Relaxed structures: amorphous SiO2/HfO2 with an oxide layer of 75% U and 25% Ac

Each slab has the added oxide between SiO2 below and HfO2 above. Learned potentials melted, quenched and relaxed it. DFT then relaxed only its middle, for up to 12 steps.

A slab (Ac2Hf24O117Si24U6), relaxed in r2SCAN:
173
Lattice="10.5 0 0 0 10.5 0 0 0 30" pbc="T T F"
O 4.05 3.231 5.049
O 6.595 4.036 5.121
O 1.349 4.02 5.301
O 7.47 6.649 5.312
O 6.12 1.372 5.458
O 3.249 5.728 5.531
O 5.039 7.69 5.467
Si 5.555 2.891 5.633
O 9.084 4.483 5.72
O 6.96 9.418 5.668
Si 2.902 4.169 5.781
Si 7.578 5.099 5.886
Si 6.583 7.89 5.948
O 8.576 0.774 6.14
Si 0.034 3.964 6.286
Si 3.808 7.034 6.295
Si 7.029 0.372 6.394
O 2.605 8.134 6.405
O 0.534 10.145 6.637
O 0.008 2.388 6.673
Si 9.966 0.881 6.95
O 5.448 2.96 7.24
Si 1.488 8.949 7.291
O 2.979 3.756 7.372
O 6.995 5.216 7.421
O 0.316 5.029 7.477
O 6.71 7.757 7.572
O 4.504 6.445 7.669
O 0.514 7.755 7.847
O 6.599 0.377 8.019
Si 6.077 6.374 8.139
Si 4.164 3.02 8.197
O 2.411 9.719 8.377
O 9.461 0.794 8.48
Si 0.559 6.25 8.488
O 3.743 1.508 8.605
Si 7.892 0.578 9.145
Si 2.897 0.398 9.361
O 4.457 3.911 9.445
O 1.965 6.131 9.368
O 9.893 6.202 9.581
O 5.958 6.053 9.717
O 1.613 1.173 9.991
O 7.432 1.909 10.012
O 7.969 9.768 10.117
O 8.09 4.481 10.185
Si 5.098 4.914 10.469
O 3.929 10.374 10.467
Si 8.906 5.787 10.759
Si 2.575 6.514 10.846
O 3.287 7.954 10.825
Si 7.429 3.221 10.97
O 8.079 7.158 11.043
O 5.815 8.57 10.982
Si 7.411 8.649 11.189
O 3.862 5.517 11.331
Si 1.552 1.878 11.443
O 5.959 3.894 11.438
Si 4.323 9.085 11.354
O 0.191 2.729 11.577
O 2.795 2.911 11.686
O 1.464 6.421 11.984
O 9.59 5.15 12.107
O 8.23 2.935 12.344
O 1.715 0.622 12.476
Si 9.722 3.573 12.577
O 7.715 9.107 12.706
O 4.22 9.534 12.898
U 3.903 3.598 13.324
O 1.838 8.646 13.368
O 4.631 1.859 13.489
U 1.131 7.112 14.025
U 2.854 0.203 14.115
O 10.229 3.391 14.091
O 2.362 4.924 14.062
Si 8.178 8.486 14.131
O 9.842 8.606 14.185
O 2.252 2.402 14.266
O 5.103 4.623 14.425
O 7.82 7.001 14.509
O 0.046 5.845 14.809
O 3.169 7.248 15.02
O 1.126 0.136 15.268
O 7.92 9.613 15.321
U 1.28 3.718 15.555
O 3.784 0.257 15.689
O 5.685 6.912 16.005
Hf 10.059 9.663 15.953
O 3.236 3.691 16.16
U 4.061 5.968 16.191
O 0.828 8.066 16.352
Ac 7.714 5.658 16.473
O 9.202 0.991 16.72
O 9.558 3.705 16.708
O 1.799 5.663 16.822
O 6.326 1.724 16.915
Hf 7.11 0.015 17.071
O 1.154 2.386 17.085
Si 0.897 6.882 17.474
O 5.483 9.556 17.578
O 5.092 4.926 17.677
O 9.941 6.19 17.672
O 9.139 9.104 17.688
Ac 4.201 2.113 17.948
O 3.735 7.149 17.969
U 9.729 2.351 18.107
O 2.666 0.041 18.746
O 7.543 6.619 18.837
O 1.426 7.392 18.93
Hf 4.105 9.046 18.873
O 8.131 3.933 18.997
O 7.696 0.386 19.061
O 3.056 4.07 19.21
O 10.464 0.838 19.319
O 0.198 3.697 19.351
Hf 9.412 5.566 19.538
Hf 4.199 5.775 19.465
Hf 9.22 9.502 19.605
O 5.084 7.653 20.014
O 5.712 2.376 20.055
O 9.556 7.544 20.084
O 4.963 10.365 20.067
Hf 1.794 0.248 20.496
O 5.738 5.32 20.612
Hf 6.895 7.148 20.581
Hf 7.006 3.726 20.653
Hf 1.769 4.027 20.681
Hf 6.563 0.599 20.768
O 0.418 5.582 20.919
Hf 1.032 7.53 20.928
O 0.301 9.445 20.887
O 2.731 8.993 21.031
O 7.657 9.168 21.012
O 2.357 2.104 21.1
O 2.898 5.766 21.103
O 8.045 2.084 21.217
O 8.156 5.527 21.188
O 4.566 0.376 22.777
O 9.815 0.377 22.771
O 4.564 3.872 22.778
O 9.813 3.874 22.773
O 4.561 7.37 22.772
O 9.811 7.372 22.766
O 2.036 0.375 22.971
O 7.283 0.371 22.968
O 2.033 3.873 22.972
O 7.282 3.871 22.971
O 2.03 7.373 22.961
O 7.281 7.372 22.96
Hf 8.397 5.622 23.25
Hf 8.397 9.122 23.248
Hf 3.15 2.125 23.262
Hf 8.399 2.122 23.255
Hf 3.147 5.625 23.256
Hf 3.147 9.122 23.253
Hf 0.561 0.372 24.359
Hf 5.812 0.369 24.362
Hf 0.558 3.873 24.361
Hf 5.811 3.871 24.363
Hf 0.558 7.372 24.353
Hf 5.81 7.37 24.356
O 4.513 2.125 24.742
O 9.762 2.125 24.733
O 4.511 5.625 24.733
O 9.76 5.628 24.729
O 4.513 9.121 24.728
O 9.762 9.123 24.723
O 1.704 2.123 24.785
O 6.956 2.119 24.782
O 1.703 5.625 24.779
O 6.955 5.623 24.777
O 1.705 9.12 24.778
O 6.957 9.118 24.778

A slab (Ac2Hf24O117Si24U6), relaxed in r2SCAN:
173
Lattice="10.5 0 0 0 10.5 0 0 0 30" pbc="T T F"
O 5.556 5.339 5.05
O 2.915 6.08 5.077
O 3.831 10.454 5.089
O 4.749 7.971 5.171
O 6.627 9.704 5.193
O 1.243 9.675 5.324
O 7.293 3.114 5.602
Si 4.431 6.442 5.555
O 9.223 9.119 5.592
Si 5.069 9.499 5.629
O 1.045 4.351 5.711
O 0.517 7.113 5.709
Si 2.395 0.167 5.888
O 1.891 1.73 5.942
O 9.864 2.401 6.013
Si 6.113 4.17 6.048
Si 1.555 5.878 5.966
Si 0.204 8.68 6.101
Si 7.862 9.688 6.27
Si 0.844 2.901 6.447
O 4.822 3.277 6.521
Si 8.362 2.306 6.58
O 8.015 0.734 6.759
O 4.457 6.346 7.169
O 5.171 9.845 7.228
O 6.718 4.893 7.387
O 2.683 10.059 7.374
O 1.917 5.953 7.547
O 7.599 8.615 7.485
O 0.293 8.938 7.708
Si 4.509 2.993 8.1
O 8.348 3.036 8.05
O 0.941 3.118 8.06
Si 3.371 5.82 8.232
Si 4.021 10.445 8.21
O 3.85 1.557 8.299
Si 7.117 3.914 8.631
O 3.652 4.265 8.65
O 5.89 2.92 8.957
Si 7.799 8.566 9.067
Si 0.083 8.435 9.242
O 3.579 6.855 9.436
O 9.138 7.719 9.365
O 8.117 10.129 9.47
Si 0.734 2.932 9.702
O 4.318 9.826 9.652
O 7.367 4.929 9.84
O 1.035 7.247 9.754
O 6.689 7.636 9.83
O 9.981 1.847 9.944
O 0.066 9.78 10.189
Si 9.338 0.38 10.326
O 0.535 4.5 10.257
O 1.98 2.282 10.544
Si 6.723 6.196 10.628
Si 0.896 6.009 10.826
Si 3.775 6.72 11.033
O 5.198 5.898 11.112
Si 4.473 9.765 11.259
O 2.389 5.997 11.511
O 8.535 0.526 11.737
O 3.989 8.226 11.722
O 6.03 9.844 11.76
O 3.518 0.426 11.858
O 7.654 6.206 11.933
O 10.268 6.553 11.86
Si 2.682 1.872 11.998
O 3.756 3.01 12.425
O 8.444 8.595 12.354
Si 8.869 7.041 12.546
Si 7.529 9.955 12.471
O 1.516 1.714 13.121
O 4.142 5.851 13.455
O 9.092 1.908 13.99
U 4.751 4.051 14.031
O 7.207 10.353 13.99
O 9.165 6.717 14.118
O 6.41 7.357 14.108
O 7.22 4.613 14.177
O 5.757 2.443 14.432
U 4.722 7.725 14.494
O 0.537 9.901 14.59
O 1.379 6.356 14.659
O 3.062 8.427 14.704
U 0.257 1.521 14.879
O 3.223 3.685 15.099
U 0.536 7.881 15.22
Hf 7.429 1.389 15.25
U 8.671 4.856 15.341
O 10.488 3.629 15.368
O 4.811 5.777 15.919
O 1.595 1.601 16.303
O 7.907 3.233 16.338
O 9.705 8.572 16.349
O 9.136 0.742 16.355
O 5.281 8.284 16.496
O 9.91 5.882 16.554
O 6.268 0.962 16.763
Ac 1.837 4.879 16.973
O 7.474 5.945 17.013
O 1.753 7.605 17.01
U 5.553 6.293 17.785
Hf 5.588 9.939 17.82
O 3.5 10.382 17.851
Hf 9.294 9.837 18.021
O 7.41 9.304 18.148
Hf 2.192 1.487 18.266
O 3.3 3.101 18.443
O 3.667 5.912 18.43
Hf 8.977 6.172 18.546
Hf 2.512 8.701 18.464
O 0.908 10.102 18.556
O 5.723 4.487 18.738
Ac 7.409 2.53 18.805
O 0.386 5.573 18.857
O 4.662 8.268 19.001
O 0.673 2.493 19.142
O 9.618 8.017 19.11
O 5.649 0.749 19.424
O 9.064 0.775 19.363
O 8.714 4.417 19.406
O 6.861 6.846 19.47
Hf 3.915 4.354 20.052
O 2.069 7.984 20.2
O 2.401 0.84 20.3
Hf 0.142 4.288 20.51
O 2.088 4.504 20.55
Hf 0.217 0.947 20.593
Hf 4.311 0.837 20.837
Hf 5.519 7.709 20.794
Hf 0.259 7.834 20.817
O 4.547 6.095 21.149
O 4.507 2.773 21.208
O 9.825 2.566 21.321
O 9.87 6.088 21.263
O 4.604 9.443 21.349
O 10.049 9.625 21.298
O 0.576 0.835 22.934
O 5.826 0.835 22.932
O 0.577 4.335 22.936
O 5.827 4.337 22.933
O 0.58 7.83 22.938
O 5.827 7.833 22.934
O 3.299 0.843 23.128
O 8.548 0.834 23.126
O 3.298 4.346 23.13
O 8.55 4.338 23.13
O 3.299 7.841 23.129
O 8.551 7.835 23.129
Hf 4.414 2.594 23.416
Hf 9.664 2.586 23.416
Hf 4.417 6.092 23.418
Hf 9.668 6.087 23.421
Hf 4.414 9.591 23.415
Hf 9.665 9.586 23.416
Hf 1.829 0.841 24.518
Hf 7.077 0.834 24.516
Hf 1.828 4.342 24.521
Hf 7.079 4.336 24.519
Hf 1.831 7.839 24.523
Hf 7.08 7.835 24.519
O 0.533 2.592 24.892
O 2.975 2.593 24.942
O 5.783 2.59 24.89
O 8.224 2.584 24.939
O 0.537 6.086 24.897
O 2.981 6.094 24.948
O 5.787 6.087 24.892
O 8.229 6.087 24.947
O 0.533 9.591 24.891
O 2.975 9.593 24.94
O 5.781 9.589 24.89
O 8.224 9.585 24.941

A slab (Ac2Hf24O117Si24U6), relaxed in r2SCAN:
173
Lattice="10.5 0 0 0 10.5 0 0 0 30" pbc="T T F"
O 7.792 6.409 5.213
O 9.318 0.576 5.326
O 5.131 6.697 5.321
O 4.4 3.028 5.403
O 6.5 4.325 5.366
O 0.735 9.336 5.35
O 9.634 3.344 5.497
O 1.735 3.892 5.588
O 2.828 7.731 5.61
O 7.236 1.981 5.651
O 10.344 5.91 5.704
Si 6.416 5.857 5.787
Si 8.843 1.992 5.986
Si 5.953 2.95 5.968
O 9.013 8.357 5.966
Si 0.259 4.372 6.107
Si 9.833 9.723 6.062
Si 9.035 6.769 6.168
Si 2.049 9.017 6.208
Si 3.193 3.701 6.316
O 2.794 10.474 6.315
Si 3.943 6.858 6.423
O 3.531 5.275 6.797
O 3.059 2.506 7.438
O 6.294 5.914 7.417
O 9.304 1.963 7.555
O 5.747 2.725 7.557
Si 2.815 0.906 7.668
O 0.318 4.396 7.734
O 8.743 6.346 7.741
O 4.352 7.884 7.66
O 1.593 8.544 7.69
O 9.842 10.011 7.663
Si 10.226 0.905 8.389
O 1.346 0.961 8.359
Si 7.461 5.685 8.519
O 3.918 0.04 8.553
O 7.516 4.09 8.836
Si 4.287 8.957 8.867
Si 6.236 3.117 9.06
Si 0.854 4.871 9.153
O 1.224 6.441 9.173
Si 1.617 8.008 9.223
O 2.148 3.997 9.537
O 5.724 8.869 9.572
O 4.953 3.903 9.737
O 3.112 8.316 9.775
O 9.605 1.072 9.88
O 6.917 1.899 9.898
O 7.673 6.351 10.011
O 10.024 4.649 10.145
O 0.683 8.685 10.368
Si 3.485 3.98 10.492
Si 8.168 1.124 10.65
O 7.684 10.088 10.826
Si 6.227 9.412 11.012
O 3.44 2.596 11.312
O 3.223 5.377 11.319
O 5.161 0.118 11.363
U 9.097 5.783 11.533
O 2.252 10.365 11.804
O 7.395 4.298 11.942
Si 1.311 9.033 11.879
O 8.428 1.786 12.127
O 0.614 5.875 12.081
O 6.158 8.332 12.185
Si 2.212 6.157 12.33
O 2.295 7.764 12.291
U 3.841 0.968 12.6
O 8.546 7.115 12.661
O 0.138 9.292 12.916
O 4.812 4.415 13.247
O 5.595 2.045 13.517
U 7.442 3.133 13.474
O 9.081 4.639 13.824
O 2.559 5.554 13.812
O 2.904 2.081 13.878
O 7.377 10.062 13.861
O 4.026 9.992 14.101
U 6.924 8.348 14.205
O 6.364 6.636 14.374
Ac 10.05 0.063 14.731
U 4.24 3.653 14.788
O 8.059 2.043 15.054
O 6.514 4.055 15.225
O 0.265 6.283 15.203
Si 9.528 5.251 15.303
O 2.797 8.069 15.395
Si 3.152 9.687 15.484
O 8.743 8.746 15.578
O 1.775 10.495 15.597
O 4.393 5.632 15.85
U 2.289 6.13 15.8
O 10.059 3.92 16.109
O 2.493 3.999 16.071
O 8.335 6.042 16.07
O 4.731 2.43 16.316
O 6.364 8.027 16.498
Hf 6.239 5.879 16.734
O 4.194 9.901 16.702
Hf 6.838 2.532 16.769
Hf 8.434 7.95 17.41
O 6.913 0.799 17.652
Si 10.007 3.507 17.688
O 2.109 6.535 17.653
O 6.211 4.158 17.826
O 8.436 3.164 17.953
O 0.362 2.189 18.117
O 10.232 8.213 18.106
Hf 5.126 8.808 18.087
Ac 2.939 2.5 18.273
O 4.944 6.765 18.258
O 7.598 6.342 18.375
O 0.007 4.726 18.59
O 7.131 8.876 18.841
O 3.19 8.637 18.908
Hf 1.345 7.771 19.143
O 3.652 4.335 19.303
O 5.008 10.413 19.543
Hf 7.069 0.506 19.601
Hf 7.371 4.053 19.668
O 9.02 0.398 19.809
O 2.004 0.698 19.831
O 6.416 2.352 20.004
Hf 4.107 6.018 20.015
Hf 0.074 1.513 20.175
O 1.693 6.136 20.206
Hf 7.243 7.116 20.283
O 5.927 5.291 20.398
O 8.646 5.423 20.539
Hf 3.315 9.932 20.522
Hf 0.107 4.878 20.605
O 9.168 2.996 20.653
O 1.372 3.149 20.672
O 5.276 7.915 20.719
O 8.805 8.067 20.822
O 1.755 8.692 20.866
O 0.086 1.386 22.368
O 3.583 1.387 22.368
O 7.084 1.388 22.369
O 0.086 6.638 22.36
O 3.586 6.639 22.36
O 7.087 6.639 22.361
O 0.086 3.913 22.558
O 3.583 3.913 22.555
O 7.084 3.915 22.557
O 0.085 9.165 22.557
O 3.591 9.166 22.557
O 7.089 9.167 22.554
Hf 1.834 2.796 22.85
Hf 5.333 2.799 22.847
Hf 8.834 2.798 22.849
Hf 8.836 8.05 22.843
Hf 1.838 8.05 22.84
Hf 5.339 8.05 22.841
Hf 0.087 5.386 23.945
Hf 3.585 5.386 23.943
Hf 7.086 5.387 23.945
Hf 0.086 0.133 23.951
Hf 3.588 0.134 23.951
Hf 7.088 0.134 23.951
O 1.833 1.427 24.326
O 5.331 1.431 24.323
O 8.838 1.429 24.323
O 1.834 6.679 24.313
O 5.336 6.682 24.315
O 8.838 6.68 24.317
O 1.836 4.237 24.375
O 5.333 4.241 24.369
O 8.835 4.239 24.372
O 1.838 9.484 24.37
O 5.341 9.487 24.372
O 8.834 9.485 24.375

A slab (Ac2Hf24O117Si24U6), relaxed in r2SCAN:
173
Lattice="10.5 0 0 0 10.5 0 0 0 30" pbc="T T F"
O 3.676 7.601 5.016
O 5.307 5.463 5.231
O 3.082 10.198 5.15
O 2.122 2.226 5.313
O 2.661 4.949 5.307
O 0.123 4.007 5.508
O 5.762 9.239 5.523
Si 3.829 6.07 5.613
O 0.396 0.261 5.741
Si 4.127 9.036 5.695
O 7.866 4.524 5.765
O 7.292 7.121 5.757
O 8.358 9.813 5.82
Si 1.979 0.696 5.889
O 8.884 2.026 5.866
Si 1.704 3.715 5.87
Si 6.698 5.622 6.112
Si 9.169 3.607 6.19
Si 7.172 8.71 6.189
Si 9.377 0.523 6.318
O 3.804 6.419 7.196
O 4.008 9.13 7.312
O 2.336 0.606 7.484
O 1.901 3.538 7.472
O 6.119 5.39 7.664
O 9.402 3.874 7.775
O 7.287 8.563 7.823
O 9.405 0.626 7.945
O 8.967 6.445 8.059
Si 3.455 10.267 8.307
Si 4.685 5.792 8.387
Si 9.754 5.168 8.68
O 0.86 5.498 8.733
Si 8.414 7.812 8.734
O 4.608 0.813 8.83
Si 2.042 4.374 8.842
O 9.737 8.74 8.881
O 3.634 4.691 8.986
Si 9.652 10.298 9.294
O 2.83 9.502 9.586
O 5.018 6.693 9.681
O 0.49 0.277 10.063
O 1.644 3.583 10.191
O 9.313 4.95 10.19
O 7.802 7.496 10.167
Si 4.782 1.179 10.421
O 8.463 10.425 10.401
O 6.221 1.848 10.63
O 3.647 2.179 11.009
Si 3.283 9.339 11.134
Si 4.727 6.762 11.291
O 4.593 10.295 11.287
Si 2.278 2.897 11.495
O 3.517 7.813 11.516
Si 0.808 0.345 11.644
O 8.202 3.263 11.69
Si 8.972 4.679 11.728
Si 7.549 7.38 11.749
O 1.203 1.832 12.041
Si 7.01 2.248 11.998
O 4.446 5.345 11.983
O 5.98 7.452 12.016
Si 8.494 10.206 12.022
O 2.041 9.861 12.08
O 8.124 5.963 12.268
O 8.156 8.697 12.467
O 10.039 10.387 12.524
O 7.561 0.858 12.64
O 10.251 4.547 12.693
O 1.235 6.886 12.711
O 2.54 3.824 12.805
O 5.955 3.014 12.943
U 4.463 4.159 13.791
U 0.915 5.7 14.025
O 5.644 5.506 14.462
O 8.649 2.778 14.631
O 4.348 2.306 14.85
O 0.793 0.864 14.917
O 10.04 6.804 14.906
O 3.718 10.275 14.854
U 1.647 9.657 15.007
O 2.981 5.072 15.078
O 2.279 7.95 15.162
O 6.372 0.359 15.288
Si 4.812 0.84 15.408
O 0.527 4.167 15.459
U 9.847 2.454 15.899
O 5.537 7.754 16.234
O 7.956 5.94 16.529
O 10.496 9.03 16.546
O 9.014 0.728 16.645
O 5.696 4.044 16.642
U 5.925 5.977 16.709
Hf 9.393 7.33 16.917
O 2.108 10.19 16.93
O 0.946 6.254 17.034
Hf 7.096 0.115 17.144
O 4.855 0.873 17.081
U 2.21 4.849 17.203
O 7.851 8.683 17.233
O 0.522 2.116 17.395
O 3.873 6.104 17.48
O 3.234 3.239 17.596
Hf 0.246 0.023 17.919
Ac 3.935 8.707 17.928
O 7.132 2.012 18.105
Hf 5.159 2.674 18.201
O 6.11 6.972 18.852
O 9.331 7.236 18.937
O 6.109 9.85 18.929
O 9.108 9.971 19.082
O 9.153 4.624 19.249
O 1.849 4.75 19.193
O 5.983 4.178 19.295
O 2.339 7.742 19.341
O 1.582 0.012 19.438
Hf 7.609 8.295 19.404
O 4.489 1.675 19.829
Hf 7.94 3.191 19.771
O 9.739 2.026 20.072
Ac 1.915 2.48 20.538
Hf 5.889 5.755 20.673
Hf 9.517 5.912 20.744
Hf 5.602 0.302 20.776
Hf 2.374 5.884 20.833
Hf 1.887 8.988 20.753
Hf 8.996 0.401 20.886
O 7.227 1.548 20.858
O 4.174 6.728 20.883
O 7.62 6.877 20.89
O 0.689 7.095 21.107
O 7.348 9.524 21.195
O 3.837 9.682 21.205
O 3.558 4.207 21.306
O 7.453 4.359 21.347
O 0.469 4.443 21.359
O 0.144 9.754 21.4
O 2.1 0.402 22.949
O 5.6 0.405 22.944
O 9.091 0.404 22.946
O 2.102 5.654 22.953
O 5.604 5.656 22.955
O 9.093 5.655 22.957
O 2.104 3.125 23.142
O 5.601 3.128 23.148
O 9.1 3.128 23.145
O 2.103 8.375 23.145
O 5.606 8.374 23.148
O 9.102 8.374 23.145
Hf 0.353 4.242 23.434
Hf 3.853 4.241 23.436
Hf 7.351 4.245 23.439
Hf 0.352 9.49 23.43
Hf 3.855 9.489 23.429
Hf 7.353 9.491 23.429
Hf 2.102 1.652 24.532
Hf 5.601 1.65 24.532
Hf 9.099 1.654 24.531
Hf 2.103 6.904 24.537
Hf 5.604 6.904 24.542
Hf 9.102 6.905 24.541
O 0.345 0.357 24.902
O 3.854 0.355 24.902
O 7.347 0.358 24.903
O 0.354 5.607 24.909
O 3.853 5.607 24.911
O 7.35 5.608 24.919
O 0.353 2.798 24.954
O 3.85 2.797 24.961
O 7.351 2.8 24.961
O 3.853 8.049 24.959
O 0.353 8.05 24.959
O 7.355 8.053 24.964

A slab (Ac2Hf24O117Si24U6), relaxed in r2SCAN:
173
Lattice="10.5 0 0 0 10.5 0 0 0 30" pbc="T T F"
O 2.317 4.683 5.072
O 10.159 4.002 5.234
O 4.77 3.497 5.265
O 4.715 6.122 5.342
O 7.372 3.883 5.624
Si 3.841 4.795 5.664
O 1.594 2.268 5.845
Si 1.159 3.825 5.86
O 6.919 7.622 5.876
O 6.469 1.469 6.097
Si 6.066 3.047 6.148
O 2.811 0.039 6.218
Si 8.874 3.632 6.186
O 8.157 9.908 6.218
Si 5.41 7.195 6.352
O 4.389 8.449 6.42
O 8.982 2.022 6.479
O 9.612 7.793 6.632
Si 7.846 0.887 6.775
Si 8.081 8.376 6.76
Si 2.26 1.358 6.994
Si 3.17 9.232 7.111
O 3.602 4.779 7.263
O 1.856 8.238 7.278
O 1.033 4.197 7.447
O 8.996 4.578 7.508
O 5.712 3.369 7.72
O 3.384 2.216 7.806
Si 0.318 7.854 7.753
O 5.585 6.609 7.867
O 1.217 0.791 8.097
Si 4.162 3.597 8.206
O 7.567 8.204 8.319
O 7.768 0.681 8.36
Si 10.361 4.846 8.361
O 0.245 6.421 8.527
O 3.718 9.927 8.487
O 10.392 9.069 8.729
Si 6.398 7.393 9.07
Si 0.516 10.473 9.262
O 5.592 8.584 9.748
Si 8.257 1.123 9.818
O 3.873 3.795 9.815
O 10.261 4.251 9.822
O 9.821 0.808 9.912
Si 4.292 9.484 9.93
O 8.072 2.724 9.997
O 6.853 6.437 10.299
O 1.66 10.405 10.388
O 4.705 0.39 10.632
Si 9.138 3.643 10.796
O 3.375 8.569 10.897
O 7.529 0.389 11.061
Si 3.439 3.599 11.386
O 0.529 8.286 11.419
O 8.313 4.745 11.591
O 1.997 2.956 11.756
Si 7.356 6.008 11.789
O 9.928 2.793 11.857
Si 4.538 0.902 12.143
O 4.495 2.551 12.121
O 3.514 5.033 12.135
U 1.821 9.305 12.125
O 8.22 7.147 12.533
Si 7.428 0.436 12.674
Si 0.749 2.4 12.651
O 3.308 0.113 12.826
O 0.751 0.769 12.771
O 6.179 5.47 12.788
O 5.85 0.648 13.066
O 8.037 9.599 13.306
O 2.419 7.469 13.369
O 8.141 1.623 13.474
U 4.276 6.308 13.618
O 5.185 7.86 13.566
Si 8.617 8.147 13.718
O 10.211 8.478 13.938
O 0.481 2.88 14.2
Ac 6.579 3.261 14.318
O 8.621 4.555 14.615
O 0.597 5.872 14.592
Ac 10.097 0.5 14.882
O 4.382 4.568 14.881
O 8.02 7.787 15.19
U 1.317 7.504 15.268
O 1.875 9.255 15.374
O 3.381 6.705 15.647
U 10.064 4.313 15.857
O 8.118 0.029 16.249
O 8.728 2.497 16.291
O 1.901 3.473 16.292
O 6.205 2.043 16.574
Hf 3.271 4.917 16.678
O 10.22 8.579 16.675
O 9.248 5.699 16.874
O 0.532 1.151 17.038
Si 7.687 1.428 16.953
O 1.392 5.921 17.033
U 8.375 8.498 17.18
O 6.536 8.946 17.45
O 3.548 2.118 17.816
O 4.881 4.591 17.877
U 1.605 2.297 18.063
O 0.014 3.763 18.112
O 7.445 1.234 18.568
Hf 5.55 2.268 18.61
O 9.122 9.828 18.7
O 2.386 4.281 18.82
Hf 0.667 5.662 19.002
O 7.273 7.199 19.046
O 4.663 7.316 19.033
O 9.924 7.366 19.009
O 1.895 0.196 19.083
O 4.953 0.309 19.138
O 1.875 7.476 19.094
O 6.935 3.818 19.159
Hf 5.899 5.63 19.352
Hf 5.744 8.971 19.401
Hf 0.582 9.071 19.469
O 9.609 2.022 20.293
O 4.472 2.447 20.339
O 9.582 5.3 20.334
Hf 3.31 0.431 20.522
Hf 8.472 0.411 20.473
Hf 8.393 3.596 20.566
Hf 8.603 7.203 20.583
Hf 3.22 7.333 20.559
Hf 3.145 3.883 20.68
O 4.417 5.488 20.713
O 4.304 9.081 20.831
O 7.1 9.142 20.883
O 9.703 9.104 20.947
O 2.023 2.136 20.967
O 1.786 5.619 20.954
O 7.162 1.965 21.092
O 7.145 5.626 21.061
O 1.866 9.098 21.062
O 3.028 0.334 22.671
O 8.28 0.328 22.679
O 3.026 3.836 22.675
O 8.277 3.833 22.679
O 3.022 7.343 22.673
O 8.274 7.332 22.678
O 0.502 0.335 22.866
O 5.754 0.334 22.872
O 0.501 3.836 22.867
O 5.753 3.835 22.873
O 0.497 7.337 22.867
O 5.749 7.335 22.87
Hf 1.619 2.086 23.157
Hf 6.869 2.084 23.165
Hf 1.615 5.588 23.158
Hf 6.866 5.586 23.163
Hf 1.618 9.086 23.155
Hf 6.867 9.084 23.163
Hf 4.281 0.333 24.257
Hf 9.536 0.331 24.259
Hf 4.282 3.834 24.26
Hf 9.533 3.833 24.26
Hf 4.278 7.336 24.258
Hf 9.531 7.334 24.259
O 2.99 2.087 24.628
O 8.242 2.086 24.634
O 2.986 5.59 24.629
O 8.24 5.586 24.633
O 2.989 9.091 24.629
O 8.24 9.083 24.636
O 0.182 2.083 24.68
O 5.43 2.084 24.685
O 0.18 5.585 24.682
O 5.427 5.585 24.686
O 0.182 9.085 24.682
O 5.429 9.082 24.685
